Relaxed surfaces of HgCaC4 (Fmmm)

Miller indices refer to the conventional cell with roughly a = 8.6 Å, b = 5.0 Å, c = 15.9 Å. A slab's termination, or an adsorbate's site, needn't be the most stable one. Unless it was free, the lattice is the bulk crystal's, which may come from another functional.

A (001) slab (16 C, 4 Ca and 4 Hg atoms), relaxed in r2SCAN+rVV10 with the first 11 atoms held:
24
Lattice="4.9492 0 0 2.4746 4.2866 0 0 0 28.7304" pbc="T T F"
C 1.237 0.719 13.202
C 3.712 0.719 13.202
C 2.475 1.432 13.174
C 4.949 1.432 13.23
C 2.475 2.854 13.23
C 4.949 2.854 13.174
C 3.712 3.568 13.202
C 6.186 3.568 13.202
Ca 2.475 0 15.501
Hg 4.949 1.429 17.197
Hg 2.475 2.858 17.197
Ca 0 0 7.556
Hg 2.475 1.428 9.116
Hg 4.949 2.858 9.116
Ca 0 0 10.915
Ca 2.475 0 18.885
C 4.949 1.429 21.233
C 2.475 2.858 21.233
C 1.235 0.715 21.261
C 3.714 0.715 21.261
C 2.475 1.431 21.261
C 4.949 2.855 21.261
C 3.71 3.571 21.261
C 6.188 3.571 21.261

A (113) slab (32 C, 8 Ca and 8 Hg atoms), relaxed in r2SCAN+rVV10 with the first 18 atoms held:
48
Lattice="4.9496 0 0 -1.238 10.2562 0 0 0 28.1156" pbc="T T F"
Hg 1.238 0.404 11.7
Ca 2.475 8.443 11.75
C -0.003 4.862 12.534
C 2.479 4.881 12.554
C 1.242 4.411 13.093
C 3.71 4.392 13.073
Ca 3.713 0.83 13.877
Hg 0 8.869 13.927
C 1.241 3.494 14.189
C 3.709 3.518 14.203
C 0.005 3.068 14.763
C 2.473 3.092 14.778
Hg 2.476 7.974 15.04
Ca 0.001 5.756 15.09
C 0.004 2.194 15.893
C 2.472 2.175 15.873
C 1.235 1.705 16.413
C 3.717 1.725 16.433
Ca 1.28 1.265 7.753
C 1.252 9.606 8.316
C 3.723 9.615 8.323
Hg 3.984 3.509 8.387
C 0.011 8.961 8.626
C 2.487 8.97 8.61
C 2.484 7.698 9.316
C 0.009 7.725 9.375
C 3.722 7.147 9.78
C 1.243 7.153 9.778
Hg 3.701 1.367 10.503
Ca 1.272 3.421 10.681
C 3.72 6.147 10.809
C 1.239 6.16 10.818
C 0.002 5.735 11.387
C 2.482 5.727 11.388
Hg 2.473 6.142 17.227
Ca 0.042 8.429 17.169
C 1.235 0.844 17.565
C 3.713 0.822 17.551
C -0.004 0.4 18.116
C 2.478 0.391 18.128
Hg -0.012 5.035 18.261
Ca 2.504 3.147 18.399
C 3.706 9.624 19.141
C 1.237 9.605 19.166
C 2.472 9.033 19.571
C -0.006 9.068 19.616
Ca 3.692 7.219 20.47
Hg 1.367 5.077 20.839

A (103) slab (40 C, 10 Ca and 10 Hg atoms), relaxed in r2SCAN+rVV10:
60
Lattice="4.9492 0 0 0 15.1402 0 0 0 25.6288" pbc="T T F"
Ca 1.123 1.673 7.845
C 2.434 3.725 7.886
C 4.912 3.718 7.944
C 1.202 4.433 8.093
C 3.679 4.413 8.07
Hg 0.022 12.009 8.127
Ca 2.488 10.215 8.496
C 1.209 5.801 8.589
C 3.686 5.79 8.574
C 2.453 6.44 8.877
C 4.923 6.435 8.895
Hg 2.504 13.336 8.868
C 4.929 7.71 9.544
C 2.457 7.693 9.581
C 1.22 8.315 9.932
C 3.695 8.316 9.933
Ca 2.548 3.993 10.351
Hg 2.58 0.575 10.47
C 1.225 9.521 10.742
C 3.701 9.522 10.743
Ca 0.056 13.773 10.903
C 4.94 10.125 11.127
Hg 0.084 1.808 11.157
C 2.464 10.088 11.182
C 2.471 11.294 11.949
C 4.945 11.258 12.003
Ca 4.905 7.591 12.234
C 1.234 11.862 12.392
C 3.71 11.863 12.392
Hg 0.006 4.266 12.504
Hg 2.463 5.494 13.106
C 1.241 13.04 13.222
C 3.715 13.038 13.222
Ca 2.514 2.17 13.377
C 2.48 13.645 13.609
C 0.005 13.609 13.664
Hg 2.385 7.958 14.442
C 0.011 14.815 14.429
C 2.485 14.777 14.485
Ca 2.415 11.133 14.715
C 1.25 0.242 14.87
C 3.723 0.241 14.868
Hg 4.838 9.185 15.139
Ca 4.872 5.769 15.259
C 1.256 1.447 15.681
C 3.73 1.446 15.679
C 0.019 2.068 16.033
C 2.496 2.051 16.069
C 0.024 3.322 16.735
C 2.503 3.328 16.717
Hg 4.917 11.546 16.759
C 1.267 3.962 17.023
C 3.739 3.972 17.038
Ca 4.934 14.672 17.109
C 1.274 5.329 17.517
C 3.746 5.35 17.54
Hg 2.451 12.871 17.502
C 0.043 6.039 17.724
C 2.514 6.045 17.665
Ca 1.354 8.091 17.765

A (115) slab (40 C, 10 Ca and 10 Hg atoms), relaxed in r2SCAN+rVV10 with the first 23 atoms held:
60
Lattice="4.9496 0 0 1.2364 13.367 0 0 0 27.2122" pbc="T T F"
C 4.947 1.44 11.373
C 2.479 1.454 11.398
Ca 2.475 5.104 11.509
Ca 4.95 10.568 11.667
C 1.242 0.864 11.803
C 3.71 0.851 11.778
Hg 4.95 7.263 12.015
C 2.478 13.07 12.635
C 4.946 13.089 12.655
C 1.241 12.513 13.084
C 3.709 12.533 13.104
Hg 4.95 4.973 13.723
C 3.709 11.371 13.936
C 1.241 11.385 13.96
Ca 4.95 1.668 14.072
Ca 2.475 7.132 14.229
C 2.472 10.782 14.341
C 4.953 10.795 14.365
Hg 2.476 3.827 14.578
C 4.953 9.634 15.197
C 2.471 9.653 15.217
C 3.716 9.077 15.646
C 1.235 9.097 15.666
C 1.239 7.065 8.369
C 3.713 7.066 8.372
Ca 4.952 9.079 8.352
C 2.476 6.38 8.527
C 4.95 6.364 8.537
Hg 4.945 12.37 8.903
C 2.476 4.989 8.955
C 4.95 5.002 9.017
Ca 1.234 0.721 9.065
C 1.236 4.356 9.287
C 3.714 4.351 9.29
Hg 2.47 11.011 9.676
C 3.715 3.136 10.052
C 1.235 3.154 10.076
C 2.479 2.577 10.503
C 4.947 2.594 10.515
Hg 2.476 8.499 11.114
Hg 2.542 1.532 16.255
C 1.229 7.949 16.526
C 3.71 7.965 16.556
Ca 3.758 11.699 16.593
Ca 5.021 3.755 16.736
Hg 0.096 0.28 16.999
C 2.47 7.384 16.969
C 4.94 7.378 16.958
C 2.464 6.214 17.814
C 4.935 6.234 17.835
C 3.695 5.655 18.245
C 1.226 5.641 18.253
Hg 1.267 11.263 18.601
C 1.217 4.359 18.981
C 3.689 4.382 18.954
C 2.45 3.703 19.221
Ca 1.257 8.161 19.205
C 4.92 3.711 19.265
Hg 3.735 9.985 19.412
Ca 3.614 1.68 19.478

A (317) slab (56 C, 14 Ca and 14 Hg atoms), relaxed in r2SCAN+rVV10 with the first 29 atoms held:
84
Lattice="8.5724 0 0 -2.1439 11.7847 0 0 0 26.3495" pbc="T T F"
C 7.857 0.002 11.304
Ca 6.429 3.359 11.297
C -1.431 11.768 11.283
C 1.43 11.763 11.288
C 2.859 11.782 11.308
Ca 2.143 7.478 12.113
C 0.716 10.835 12.106
C 3.57 10.839 12.102
C -0.713 10.853 12.127
C 4.998 10.859 12.122
Hg 0.715 4.509 12.544
Hg 3.572 4.509 12.544
Ca 2.143 1.54 12.975
C 2.855 9.949 12.961
C 5.717 9.944 12.966
C -1.427 9.963 12.986
C 1.427 9.968 12.982
Ca 6.429 5.659 13.791
C -0.716 9.021 13.78
C 0.712 9.04 13.8
C 3.574 9.034 13.805
C 5.002 9.016 13.785
Hg 5.001 2.69 14.222
Hg 7.858 2.69 14.222
C -1.431 8.13 14.639
C 1.431 8.125 14.644
C 2.859 8.144 14.664
C 5.713 8.149 14.66
Ca 4.286 11.505 14.654
Hg -0.726 10.438 7.671
Hg 5.014 10.405 7.676
Ca 6.435 5.855 8.046
C 0.677 3.844 8.271
C -0.685 3.882 8.292
C 3.609 3.858 8.29
C 4.975 3.893 8.308
C 1.421 2.757 8.811
C 2.863 2.76 8.806
C 5.709 2.776 8.816
C 7.155 2.772 8.821
Ca 2.14 11.061 8.786
Ca 2.127 5.444 9.291
Hg 0.668 8.375 9.325
Hg 3.597 8.368 9.326
C 0.718 1.804 9.604
C 3.566 1.81 9.607
C 5.002 1.799 9.591
C 7.862 1.791 9.588
C 1.427 0.87 10.416
C 2.852 0.881 10.431
C 5.722 0.876 10.434
C 7.148 0.861 10.415
Ca 6.419 9.237 10.47
Hg -0.698 6.414 10.963
Hg 4.977 6.409 10.959
Ca 2.143 3.801 15.532
C -0.709 7.233 15.508
C 0.712 7.217 15.494
C 3.571 7.218 15.481
C 4.995 7.233 15.495
Hg 0.683 0.767 15.815
Hg 3.612 0.768 15.82
Ca 0.002 9.736 16.337
C 2.85 6.34 16.356
C 5.72 6.331 16.353
C 7.146 6.343 16.37
C 1.424 6.352 16.374
C -0.719 5.412 17.186
C 0.711 5.428 17.207
C 3.57 5.421 17.204
C 5.007 5.405 17.183
Ca 6.435 1.778 17.427
Hg 2.784 10.52 17.448
Hg 5.798 10.536 17.453
C 1.416 4.446 17.974
C 2.864 4.443 17.98
C 5.708 4.445 17.976
C 7.152 4.447 17.969
Ca 4.301 7.943 17.961
C 0.689 3.319 18.474
C 3.594 3.313 18.469
C 4.964 3.34 18.479
C 7.895 3.346 18.484
Ca 2.136 1.349 18.693

A (113) slab (32 C, 8 Ca and 8 Hg atoms), relaxed in r2SCAN+rVV10:
48
Lattice="4.9496 0 0 -1.238 10.2562 0 0 0 27.8181" pbc="T T F"
Hg 0.001 5.003 7.298
Ca 2.551 2.954 7.614
C 0.776 1.506 8.361
C 4.274 1.526 8.399
C 1.216 0.206 8.841
C 3.814 0.261 8.941
C 3.74 9.755 9.254
C 1.272 9.949 9.263
Ca 3.585 6.079 9.88
Hg 1.116 4.231 10.14
C 3.731 8.749 10.219
C 1.259 8.844 10.196
C 0.032 8.302 10.734
C 2.477 8.33 10.754
Ca 1.032 0.968 11.14
Hg 3.604 3.229 11.244
C 0.019 7.433 11.868
C 2.473 7.425 11.863
C 1.243 6.991 12.435
C 3.725 7.001 12.424
Hg 3.696 1.339 13.409
Ca 1.207 3.48 13.489
C 1.233 6.185 13.622
C 3.718 6.155 13.6
C -0.005 5.805 14.218
C 2.48 5.775 14.196
Ca 2.506 8.48 14.329
Hg 1.256 0.365 14.409
C -0.012 4.959 15.394
C 2.471 4.969 15.383
C 3.694 4.527 15.95
C 1.24 4.536 15.955
Hg 0.11 8.732 16.575
Ca 3.919 0.736 16.678
C 1.237 3.63 17.064
C 3.681 3.659 17.084
C 2.455 3.116 17.623
C -0.017 3.212 17.599
Hg 2.597 7.73 17.678
Ca 0.129 5.882 17.939
C 2.441 2.011 18.555
C -0.027 2.205 18.564
C 1.137 1.443 18.877
C 3.735 1.498 18.977
C 0.677 0.178 19.419
C 4.175 0.198 19.457
Ca 1.162 9.007 20.205
Hg 3.712 6.957 20.52

A (519) slab (72 C, 18 Ca and 18 Hg atoms), relaxed in r2SCAN+rVV10:
108
Lattice="11.9781 0 0 5.6242 11.8251 0 0 0 25.9853" pbc="T T F"
Ca 13.346 3.267 7.976
C 12.48 5.477 8.241
Hg 6.591 6.442 8.243
C 13.296 6.572 8.182
Hg 4.605 4.324 8.323
Ca 15.473 7.522 8.306
C 13.674 9.038 8.488
C 12.85 7.898 8.602
Ca 8.985 8.663 8.648
C 10.989 3.084 8.722
C 11.162 5.572 8.805
C 10.217 1.943 8.877
C 14.061 11.44 8.901
Ca 16.413 11.438 8.923
C 10.403 4.36 9.026
C 13.244 10.28 9.037
C 11.606 7.946 9.341
Hg 7.762 11.421 9.294
C 8.918 1.991 9.454
C 10.788 6.775 9.477
C 8.078 0.795 9.559
Hg 6.182 8.973 9.799
C 12.036 10.332 9.827
Ca 4.386 1.583 9.917
C 9.259 4.388 9.884
C 11.247 9.153 10.015
C 8.538 3.18 10.132
C 9.694 6.77 10.419
C 6.973 0.826 10.484
C 8.935 5.58 10.615
C 11.776 11.494 10.622
Hg 2.937 4.288 10.748
Hg 1.331 1.853 10.949
C 10.18 9.134 10.994
C 7.461 3.18 11.071
Ca 11.639 4.794 11.2
C 9.44 7.935 11.214
C 6.703 1.989 11.274
Ca 5.364 6.227 11.308
Hg 15.872 9.043 11.546
C 10.738 11.459 11.637
C 7.968 5.523 11.661
C 9.935 10.296 11.791
C 7.216 4.334 11.874
Hg 14.355 6.674 12.154
C 8.408 7.907 12.198
Ca 12.643 9.505 12.245
C 5.686 1.95 12.299
Ca 6.354 10.927 12.4
C 4.93 0.76 12.496
C 7.712 6.69 12.463
Hg 11.212 1.911 12.926
C 6.243 4.276 12.939
C 8.989 10.225 12.861
C 8.214 9.043 13.046
C 5.469 3.094 13.125
Hg 15.224 11.408 13.059
C 3.903 0.734 13.489
C 6.745 6.63 13.523
Ca 8.103 2.392 13.586
Ca 1.814 3.814 13.741
C 8.771 11.369 13.686
C 6.05 5.412 13.788
Hg 12.081 6.645 13.832
C 7.241 8.985 14.111
C 4.523 3.024 14.194
C 3.72 1.86 14.349
C 6.49 7.796 14.324
Hg 10.564 4.276 14.439
Ca 9.093 7.092 14.678
C 7.754 11.33 14.711
C 5.017 5.384 14.771
Ca 14.796 8.525 14.785
C 6.997 10.139 14.914
C 4.278 4.185 14.991
Hg 13.126 11.466 15.036
Hg 11.52 9.031 15.238
C 2.681 1.826 15.363
C 5.522 7.739 15.37
C 1.86 0.668 15.501
C 4.764 6.55 15.566
C 5.92 10.139 15.854
C 3.211 4.166 15.97
C 5.198 8.931 16.102
Ca 10.072 11.736 16.069
C 2.422 2.987 16.158
Hg 8.276 4.346 16.186
C 0.756 0.699 16.426
C 3.67 6.544 16.509
C 5.539 11.328 16.531
C 2.852 5.373 16.645
Hg 6.695 1.898 16.691
C 13.192 3.039 16.949
C 16.033 8.959 16.959
Ca 10.023 1.881 17.062
C 12.375 1.879 17.084
C 16.218 11.376 17.109
C 15.274 7.747 17.18
Ca 5.473 4.656 17.337
C 15.447 10.235 17.263
C 13.586 5.421 17.384
C 12.762 4.281 17.497
Ca 10.962 5.797 17.679
Hg 7.867 6.877 17.742
C 13.956 7.842 17.744
Hg 9.853 8.995 17.662
C 13.139 6.747 17.803
Ca 13.09 10.052 18.009

A (317) slab (56 C, 14 Ca and 14 Hg atoms), relaxed in r2SCAN+rVV10:
84
Lattice="8.5724 0 0 -2.1439 11.7847 0 0 0 26.7664" pbc="T T F"
Hg 1.682 7.098 7.533
Ca 2.177 3.989 8.014
C 0.698 2.043 8.303
C 3.601 2.028 8.292
C 4.968 2.014 8.289
C 7.9 2.02 8.295
Ca 6.404 9.182 8.734
C 1.425 0.897 8.758
C 2.873 0.892 8.764
C 5.71 0.9 8.774
C 7.154 0.902 8.767
Ca 6.433 3.594 9.335
Hg 4.864 6.591 9.256
Hg -0.727 6.605 9.401
C -1.424 11.692 9.515
C 1.434 11.682 9.513
C 2.864 11.699 9.531
C 5.711 11.708 9.534
C 0.719 10.747 10.329
C -0.705 10.762 10.35
C 3.57 10.755 10.33
C 4.996 10.767 10.347
Ca 2.133 7.301 10.528
Hg 0.679 4.556 10.964
Hg 3.609 4.56 10.968
Ca 2.138 1.58 11.192
C -1.426 9.874 11.214
C 1.432 9.878 11.205
C 2.852 9.865 11.191
C 5.721 9.861 11.201
C -0.713 8.957 12.035
C 5.001 8.957 12.046
C 0.711 8.986 12.067
C 3.576 8.984 12.076
Ca 6.423 5.603 12.214
Hg 5.017 2.736 12.633
Hg 7.842 2.73 12.624
C -1.432 8.107 12.937
Ca 4.287 11.498 12.86
C 1.431 8.114 12.954
C 2.86 8.138 12.977
C 5.715 8.131 12.96
C -0.711 7.239 13.829
C 0.714 7.215 13.806
C 3.57 7.207 13.789
C 4.999 7.231 13.812
Ca 2.142 3.848 13.907
Hg 0.731 0.831 14.142
Hg 3.556 0.825 14.133
Ca 0.007 9.742 14.552
C 1.429 6.389 14.721
C 2.854 6.362 14.691
C 5.718 6.36 14.7
C 7.142 6.388 14.731
Ca 6.435 1.981 15.575
C -0.717 5.471 15.552
C 0.709 5.485 15.565
C 3.578 5.481 15.575
C 4.998 5.467 15.561
Hg 2.821 10.786 15.799
Hg 5.75 10.79 15.802
Ca 4.297 8.045 16.238
C 1.433 4.578 16.419
C 2.859 4.591 16.437
C 5.71 4.598 16.438
C 7.134 4.583 16.417
C 0.719 3.638 17.232
C 3.566 3.647 17.235
C 4.996 3.663 17.253
C 7.854 3.653 17.251
Hg -1.416 8.74 17.366
Ca -0.003 11.751 17.432
Hg 1.565 8.755 17.51
C 1.419 2.659 17.999
C 2.863 2.661 17.992
C 5.7 2.669 18.002
C 7.148 2.663 18.009
Ca 0.026 6.164 18.033
C 0.673 1.541 18.471
C 3.605 1.547 18.477
C 4.972 1.533 18.474
C 7.875 1.518 18.464
Ca 4.252 11.357 18.753
Hg 4.747 8.248 19.234

A (014) slab (56 C, 14 Ca and 14 Hg atoms), relaxed in r2SCAN+rVV10 with the first 29 atoms held:
84
Lattice="8.5731 0 0 -4.2866 12.7213 0 0 0 25.688" pbc="T T F"
Ca 4.287 10.693 10.875
C -0.719 2.304 11.418
C 0.719 2.304 11.418
C 3.568 2.304 11.418
C 5.005 2.304 11.418
Ca 0 6.636 11.96
C 2.854 3.249 12.216
C 5.719 3.249 12.216
C 1.432 3.284 12.173
C 7.141 3.284 12.173
Hg -1.429 9.627 12.195
Hg 1.429 9.627 12.195
Ca 0 12.618 12.429
C -0.719 4.229 12.972
C 0.719 4.229 12.972
C 3.568 4.229 12.972
C 5.005 4.229 12.972
Ca 4.287 8.562 13.515
C 2.854 5.21 13.728
C 5.719 5.21 13.728
Hg -2.858 11.553 13.749
Hg 2.858 11.553 13.749
C -1.432 5.175 13.771
C 1.432 5.175 13.771
Ca 0 1.823 13.984
C -0.719 6.155 14.526
C 0.719 6.155 14.526
C 3.568 6.155 14.526
C 5.005 6.155 14.526
Hg 2.868 3.407 7.729
Hg 5.705 3.407 7.729
Ca 4.287 7.991 7.802
C -2.824 9.973 7.914
C -1.465 10.013 7.895
C 1.465 10.013 7.895
C 2.824 9.973 7.914
C -3.562 11.114 8.367
C -0.72 11.134 8.36
C 0.72 11.134 8.36
C 3.562 11.114 8.367
Ca 0 2.865 8.886
Ca 0 8.509 9.044
C -2.853 12.151 9.05
C 2.853 12.151 9.05
C -1.423 12.144 9.074
C 1.423 12.144 9.074
Hg -1.468 5.571 9.248
Hg 1.468 5.571 9.248
C 0.717 0.414 9.813
C 3.575 0.416 9.812
C 4.998 0.416 9.812
C 7.856 0.414 9.813
Ca 4.287 4.781 10.444
C 1.437 1.351 10.62
C 2.855 1.379 10.588
C 5.718 1.379 10.588
C 7.136 1.351 10.62
Hg 2.841 7.633 10.744
Hg 5.732 7.633 10.744
Ca 0 10.378 14.98
Hg 2.829 0.777 15.293
Hg 5.744 0.777 15.293
C -1.435 7.109 15.325
C 1.435 7.109 15.325
C 2.856 7.088 15.348
C 5.717 7.088 15.348
Ca 4.287 3.651 15.525
C 3.57 8.057 16.127
C 5.003 8.057 16.127
C -0.722 8.045 16.151
C 0.722 8.045 16.151
Hg 1.495 2.859 16.748
Hg 7.078 2.859 16.748
C -2.853 9.066 16.848
C 2.853 9.066 16.848
Ca 4.287 12.371 16.752
C -1.429 9.05 16.892
C 1.429 9.05 16.892
Ca 0 5.503 16.974
C 3.623 10.131 17.364
C 4.95 10.131 17.364
C -0.686 10.132 17.457
C 0.686 10.132 17.457
Ca 0 12.35 17.928

A (213) slab (64 C, 16 Ca and 16 Hg atoms), relaxed in r2SCAN+rVV10 with the first 32 atoms held:
96
Lattice="10.9071 0 0 4.17 11.2288 0 0 0 26.0645" pbc="T T F"
C 10.445 1.907 11.168
C 7.117 7.545 11.196
C 8.761 4.163 11.634
C 5.433 9.802 11.663
Hg 4.17 2.502 11.876
C 7.939 5.305 11.879
Ca 10.466 6.279 11.918
C 4.571 10.92 11.879
Ca 7.097 0.985 12.297
C 9.624 1.959 12.335
Hg 2.486 4.763 12.338
C 6.255 7.574 12.335
C 8.802 3.102 12.581
C 5.393 8.692 12.552
C 7.117 5.358 13.047
C 14.615 10.948 13.018
C 9.624 0.862 13.263
Ca 1.243 1.836 13.302
C 6.255 6.476 13.263
Hg 10.024 9.287 13.261
Hg 4.17 0.32 13.722
C 7.939 3.13 13.719
Ca 12.951 7.771 13.681
C 4.571 8.744 13.719
C 7.077 4.248 13.936
C 3.749 9.887 13.965
C 8.802 0.914 14.431
C 5.393 6.505 14.402
C 7.939 2.033 14.648
Hg 11.709 4.843 14.645
C 4.571 7.647 14.648
Ca 7.097 8.621 14.686
Ca 10.579 9.094 7.734
Ca 8.978 3.119 8.042
Hg 6.226 4.667 7.97
C 10.07 6.814 8.038
C 11.36 4.35 8.253
Hg 4.754 7.188 8.327
C 3.68 1.129 8.445
C 2.757 2.152 8.435
Ca 2.793 4.587 8.357
C 8.338 9.826 8.404
C 10.383 5.433 8.519
C 7.491 10.97 8.674
C 8.974 7.323 8.906
Hg 8.001 0.338 9.042
C 1.464 2.025 9.008
C 11.376 3.158 9.104
C 8.123 8.599 9.099
Hg 5.71 2.009 9.235
Ca 3.74 9.897 9.519
C 9.505 5.186 9.614
C 6.353 10.912 9.597
C 1.319 0.829 9.83
C 8.681 6.3 9.837
C 10.47 3.017 10.248
C 7.143 8.595 10.212
C 9.582 4.092 10.49
C 6.285 9.747 10.469
Hg 2.681 7.082 10.607
Ca 8.798 10.622 10.769
Hg 11.808 9.32 10.948
C 0.407 0.797 10.952
C 7.876 6.388 10.967
Ca 5.343 5.303 11.06
Ca 3.66 3.48 14.913
C 6.281 4.302 15.125
Hg 9.831 7.029 15.083
C 13.776 9.905 15.104
C 12.898 11.016 15.326
C 5.512 5.464 15.366
C 6.981 2.017 15.76
C 3.797 7.73 15.818
C 6.128 3.17 16.024
Ca 8.832 4.081 16.014
C 13.781 8.786 16.026
Hg 2.622 0.6 16.27
C 4.639 5.507 16.452
C 11.977 10.941 16.462
C 6.816 0.835 16.566
C 3.792 6.603 16.625
Hg 11.512 2.655 16.662
C 4.973 3.12 16.97
C 5.523 0.717 17.149
C 12.786 8.63 17.082
C 4.591 1.748 17.163
C 4.158 4.377 17.208
C 11.932 9.791 17.316
Ca 14.584 10.95 17.365
C 2.715 6.283 17.476
Ca 9.615 9.533 17.541
Hg 8.315 6.631 17.698
C 12.636 7.322 17.726
C 2.872 4.786 17.794
Hg 6.369 8.986 17.792
Ca 11.53 5.336 18.358
